Relaxed point defects in CoPt3 (Pm-3m)

Each is one defect in a periodic cell, named by the atoms that it adds and removes. Nearby atoms may have rearranged, and its site needn't be the most stable one. Unless it was free, the lattice is the bulk crystal's, which may come from another functional.

One Pt vacancy (Co12Pt35, net moment 36 μB), relaxed in r2SCAN:
47
Lattice="3.8708 7.7416 3.8708 3.8708 3.8708 -7.7416 -7.7416 3.8708 3.8708" pbc="T T T"
Co 3.868 3.907 -7.706
Pt 1.977 3.909 -5.807
Pt 0.023 5.807 -5.801
Pt 5.764 7.704 -5.806
Pt 1.936 1.947 -3.876
Co 0.006 3.87 -3.874
Pt -1.931 5.818 -3.864
Pt 1.979 5.806 -3.908
Co 0 7.742 -3.871
Co 3.873 7.705 -3.907
Pt 5.806 9.677 -3.871
Pt 3.869 5.805 -1.953
Pt 0.002 1.937 -1.918
Pt -1.933 3.869 -1.925
Pt 1.935 3.871 -1.935
Pt -3.87 5.824 -1.937
Pt 0.001 5.799 -1.924
Pt 1.932 7.736 -1.948
Pt -1.977 7.779 -1.938
Pt -0.023 9.676 -1.941
Pt 3.869 9.669 -1.939
Pt 1.935 11.612 -1.935
Pt -1.894 1.937 0.039
Co -0.001 3.832 0.039
Co -3.865 3.868 0.001
Pt -1.935 5.806 0
Pt 1.935 5.794 0.005
Co -0.006 7.744 -0.001
Co 3.871 7.742 0
Co -3.87 7.78 -0.039
Pt -1.977 9.676 -0.039
Pt 1.93 9.677 0.001
Co -0.007 11.611 -0.002
Pt -1.894 3.833 1.938
Pt -5.803 3.877 1.948
Pt -3.872 5.813 1.924
Pt -0.001 5.788 1.937
Pt -1.938 7.743 1.925
Pt 1.935 7.744 1.947
Pt 0 9.677 1.935
Pt -1.935 11.61 1.924
Pt -5.85 5.806 3.908
Pt -1.94 5.794 3.864
Co -3.877 7.742 3.874
Co 0.007 7.743 3.873
Pt -1.93 9.677 3.87
Pt -3.869 9.685 5.809
